Relaxed structures: Fd-3m PrPt2(110) on P-4m2 InGaP2(112) [zincblende (110)]

1 cell of PrPt2(110) on 1 of InGaP2(112), with [1-10] along [1-10]; the film is strained by +3.3% and +2.6% in the plane and −2.3% along its normal. The learned potential PET-MAD placed the film on the substrate, for up to three pairs of terminations. DFT then relaxed up to 6 Å on each side of the interface, with the rest of the substrate held and the rest of the film rigid, and the same atoms of each slab alone.

The interface (11 Ga, 11 In, 22 P, 10 Pr and 20 Pt atoms), relaxed in r2SCAN+rVV10:
74
Lattice="5.6352 0 0 0 8.0219 0 0 0 48" pbc="T T F"
P 4.179 1.657 6.963
P 3.953 5.893 7.118
In 5.257 3.819 7.626
Ga 5.234 7.747 7.692
In 2.818 1.778 9.139
Ga 2.808 5.791 9.215
P 1.402 7.706 9.182
P 1.413 3.874 9.36
P 4.22 5.732 11.162
P 4.183 1.892 11.312
Ga 5.616 3.798 11.284
In 5.619 7.838 11.288
P 1.409 3.742 13.178
Ga 2.818 1.822 13.263
In 2.818 5.833 13.263
P 1.409 7.925 13.348
P 4.226 1.762 15.183
In 0 3.854 15.268
Ga 0 7.865 15.268
P 4.226 5.945 15.353
P 1.409 7.805 17.188
In 2.818 1.875 17.273
Ga 2.818 5.886 17.273
P 1.409 3.966 17.358
P 4.226 5.826 19.194
Ga 0 3.906 19.279
In 0 7.917 19.279
P 4.226 1.987 19.364
P 1.409 3.846 21.199
Ga 2.818 1.927 21.284
In 2.818 5.938 21.284
P 1.409 0.007 21.369
P 4.198 1.865 23.201
In 0.016 3.929 23.313
Ga 5.606 7.967 23.28
P 4.247 6.027 23.355
In 2.704 1.911 25.239
Ga 2.821 6.086 25.235
P 1.299 7.86 25.227
P 1.439 4.127 25.444
Ga 5.33 4.07 27.044
P 4.406 1.843 27.111
P 3.969 6.003 27.299
In 0.364 7.789 27.649
Pr 2.531 3.445 28.74
Pt 2.552 6.58 29.015
Pt 5.397 2.715 29.132
Pr 5.412 5.623 30.228
Pt 1.226 0.578 30.272
Pt 4.082 0.685 30.406
Pt 0.144 2.826 31.665
Pt 2.737 6.74 31.672
Pr 2.834 2.034 32.636
Pr 5.615 7.885 32.943
Pt 4.205 4.848 33.012
Pt 1.372 4.84 33.062
Pt 5.596 2.815 34.298
Pt 2.778 6.82 34.3
Pt 1.369 0.808 35.639
Pt 4.195 0.801 35.637
Pr 2.783 3.838 35.637
Pr 5.595 5.792 35.64
Pt 5.599 2.841 37.01
Pt 2.782 6.793 37.009
Pr 2.788 1.812 38.185
Pr 5.607 7.819 38.183
Pt 1.379 4.811 38.365
Pt 4.194 4.826 38.367
Pt 5.592 3.065 39.945
Pt 2.775 6.571 39.948
Pt 1.379 0.816 40.566
Pt 4.201 0.793 40.564
Pr 2.775 3.639 41.004
Pr 5.598 6.01 41.015

The strained slab of Fd-3m PrPt2(110) alone (10 Pr and 20 Pt atoms), relaxed in r2SCAN+rVV10:
30
Lattice="5.6352 0 0 0 8.0219 0 0 0 25.6" pbc="T T F"
Pt 5.49 2.865 6.954
Pt 2.668 6.311 7.036
Pr 2.671 3.49 7.673
Pr 5.49 5.743 8.026
Pt 1.268 0.726 8.374
Pt 4.099 0.744 8.375
Pt 5.514 2.832 9.524
Pt 2.696 6.754 9.56
Pr 2.691 1.847 10.831
Pt 1.288 4.806 10.855
Pt 4.098 4.801 10.857
Pr 5.509 7.791 10.861
Pt 5.513 2.809 12.179
Pt 2.695 6.814 12.182
Pt 1.285 0.802 13.521
Pt 4.112 0.795 13.519
Pr 2.7 3.832 13.519
Pr 5.512 5.786 13.521
Pt 5.516 2.835 14.892
Pt 2.698 6.787 14.891
Pr 2.704 1.806 16.066
Pr 5.523 7.813 16.064
Pt 1.296 4.805 16.246
Pt 4.111 4.82 16.249
Pt 5.509 3.059 17.826
Pt 2.692 6.565 17.83
Pt 1.295 0.81 18.448
Pt 4.118 0.787 18.446
Pr 2.692 3.633 18.886
Pr 5.514 6.004 18.897

The interface (11 Ga, 11 In, 22 P, 10 Pr and 20 Pt atoms), relaxed in r2SCAN+rVV10:
74
Lattice="5.6352 0 0 0 8.0219 0 0 0 48" pbc="T T F"
P 4.179 1.657 6.594
P 3.953 5.893 6.749
In 5.257 3.819 7.257
Ga 5.234 7.747 7.322
In 2.818 1.778 8.77
Ga 2.808 5.791 8.846
P 1.402 7.706 8.813
P 1.413 3.874 8.991
P 4.22 5.732 10.793
P 4.183 1.892 10.943
Ga 5.616 3.798 10.914
In 5.619 7.838 10.919
P 1.409 3.742 12.809
Ga 2.818 1.822 12.894
In 2.818 5.833 12.894
P 1.409 7.925 12.979
P 4.226 1.762 14.814
In 0 3.854 14.899
Ga 0 7.865 14.899
P 4.226 5.945 14.984
P 1.409 7.805 16.819
In 2.818 1.875 16.904
Ga 2.818 5.886 16.904
P 1.409 3.966 16.989
P 4.226 5.826 18.825
Ga 0 3.906 18.91
In 0 7.917 18.91
P 4.226 1.987 18.994
P 1.409 3.846 20.83
Ga 2.818 1.927 20.915
In 2.818 5.938 20.915
P 1.409 0.007 21
P 4.21 1.892 22.858
Ga 5.61 8.002 22.896
In 0.038 3.947 22.959
P 4.258 6.045 22.993
P 1.416 7.934 24.771
Ga 2.808 6.009 24.878
In 2.868 1.97 25.021
P 1.425 4.086 25.097
P 4.134 6 26.866
In 0.262 0.017 27
P 4.337 2.076 27.118
Ga 0.047 4.06 27.11
Pt 2.552 6.979 28.204
Pr 2.698 3.83 28.805
Pt 4.013 1.106 29.408
Pt 1.209 0.965 29.52
Pr 5.576 6.059 29.532
Pt 5.623 3.14 30.609
Pt 2.833 7.138 30.828
Pr 2.763 2.216 31.953
Pr 5.56 0.177 32.106
Pt 1.335 5.143 32.069
Pt 4.118 5.078 32.082
Pt 5.575 3.115 33.383
Pt 2.76 7.091 33.429
Pt 1.346 1.103 34.723
Pt 4.172 1.095 34.721
Pr 2.76 4.132 34.721
Pr 5.572 6.086 34.723
Pt 2.759 7.076 36.034
Pt 5.576 3.11 36.128
Pr 5.576 0.079 37.309
Pr 2.757 2.145 37.325
Pt 1.355 5.103 37.448
Pt 4.171 5.105 37.451
Pt 2.764 7.088 38.696
Pt 5.579 3.384 39.051
Pt 1.337 1.141 39.731
Pt 4.191 1.141 39.729
Pr 2.757 3.885 40.288
Pr 5.573 6.367 40.353
Pt 2.759 6.566 41.256

The strained slab of Fd-3m PrPt2(110) alone (10 Pr and 20 Pt atoms), relaxed in r2SCAN+rVV10:
30
Lattice="5.6352 0 0 0 8.0219 0 0 0 26.88" pbc="T T F"
Pt 2.866 6.707 6.936
Pr 0.051 6.408 8
Pr 2.869 4.107 8.084
Pt 1.445 1.256 8.448
Pt 4.303 1.262 8.448
Pt 0.058 3.459 9.209
Pt 2.878 7.217 9.483
Pt 1.465 5.242 10.771
Pt 4.291 5.243 10.771
Pr 0.061 0.209 10.855
Pr 2.879 2.226 10.867
Pt 0.061 3.223 12.085
Pt 2.877 7.229 12.118
Pt 4.297 1.216 13.449
Pr 2.885 4.253 13.449
Pt 1.47 1.223 13.451
Pr 0.061 6.207 13.452
Pt 2.883 7.196 14.763
Pt 0.065 3.231 14.857
Pr 0.066 0.199 16.038
Pr 2.881 2.266 16.053
Pt 1.48 5.224 16.177
Pt 4.296 5.226 16.18
Pt 2.888 7.209 17.425
Pt 0.069 3.505 17.779
Pt 1.461 1.262 18.46
Pt 4.315 1.262 18.458
Pr 2.881 4.006 19.017
Pr 0.062 6.487 19.082
Pt 2.883 6.687 19.985

The interface (11 Ga, 11 In, 22 P, 10 Pr and 20 Pt atoms), relaxed in r2SCAN+rVV10:
74
Lattice="5.6352 0 0 0 8.0219 0 0 0 48" pbc="T T F"
P 4.179 1.657 6.922
P 3.953 5.893 7.077
In 5.257 3.819 7.585
Ga 5.234 7.747 7.651
In 2.818 1.778 9.098
P 1.402 7.706 9.141
Ga 2.808 5.791 9.174
P 1.413 3.874 9.319
P 4.22 5.732 11.121
Ga 5.616 3.798 11.243
In 5.619 7.838 11.247
P 4.183 1.892 11.271
P 1.409 3.742 13.137
Ga 2.818 1.822 13.222
In 2.818 5.833 13.222
P 1.409 7.925 13.307
P 4.226 1.762 15.142
In 0 3.854 15.227
Ga 0 7.865 15.227
P 4.226 5.945 15.312
P 1.409 7.805 17.148
In 2.818 1.875 17.233
Ga 2.818 5.886 17.233
P 1.409 3.966 17.317
Ga 0 3.906 19.238
P 4.226 5.826 19.153
In 0 7.917 19.238
P 4.226 1.987 19.323
Ga 2.818 1.927 21.243
P 1.409 3.846 21.158
In 2.818 5.938 21.243
P 1.409 0.007 21.328
P 4.221 1.865 23.141
Ga 5.596 7.957 23.25
In 0.065 3.909 23.304
P 4.271 5.998 23.295
Ga 2.796 6.035 25.125
In 2.836 1.886 25.23
P 1.33 7.874 25.206
P 1.422 4.08 25.46
Ga 5.145 4.36 27.066
P 3.966 6.323 27.179
P 4.336 2.205 27.258
In 1.022 7.348 27.718
Pr 1.642 2.814 28.584
Pt 2.743 5.617 29.129
Pr 4.062 0.419 29.387
Pt 5.622 5.351 29.367
Pt 1.163 7.721 30.404
Pt 3.973 3.483 30.462
Pt 2.61 1.49 31.85
Pr 1.225 4.386 31.769
Pt 5.452 1.538 31.87
Pr 4.011 6.385 31.912
Pt 1.206 7.469 33.108
Pt 4.003 3.466 33.169
Pr 4.021 0.502 34.47
Pr 1.198 2.457 34.473
Pt 2.607 5.495 34.472
Pt 5.433 5.487 34.47
Pt 4.016 3.49 35.815
Pt 1.199 7.495 35.818
Pt 2.614 1.481 37.155
Pt 5.427 1.483 37.154
Pr 1.196 4.433 37.19
Pr 4.012 6.554 37.192
Pt 4.022 3.447 38.458
Pt 1.201 7.537 38.455
Pt 2.604 5.493 39.674
Pt 5.425 5.498 39.674
Pr 4.006 0.289 40.403
Pr 1.188 2.695 40.408
Pt 4.004 3.228 41.02
Pt 1.19 7.782 41.015

The strained slab of Fd-3m PrPt2(110) alone (10 Pr and 20 Pt atoms), relaxed in r2SCAN+rVV10:
30
Lattice="5.6352 0 0 0 8.0219 0 0 0 25.6" pbc="T T F"
Pr 3.994 0.24 6.97
Pr 1.176 2.612 6.967
Pt 2.585 5.437 7.3
Pt 5.403 5.436 7.3
Pt 3.994 3.239 8.018
Pt 1.175 7.634 8.019
Pt 2.587 1.424 9.529
Pt 5.404 1.428 9.53
Pr 1.177 4.442 9.694
Pr 3.995 6.425 9.694
Pt 3.992 3.404 10.858
Pt 1.176 7.471 10.858
Pr 3.997 0.447 12.213
Pr 1.174 2.401 12.216
Pt 2.583 5.44 12.215
Pt 5.409 5.432 12.213
Pt 3.992 3.435 13.558
Pt 1.175 7.44 13.56
Pt 2.59 1.426 14.898
Pt 5.403 1.428 14.897
Pr 1.172 4.378 14.933
Pr 3.988 6.499 14.935
Pt 3.998 3.392 16.201
Pt 1.177 7.482 16.198
Pt 2.579 5.438 17.416
Pt 5.401 5.443 17.417
Pr 3.982 0.234 18.145
Pr 1.164 2.64 18.151
Pt 3.98 3.173 18.763
Pt 1.166 7.726 18.758
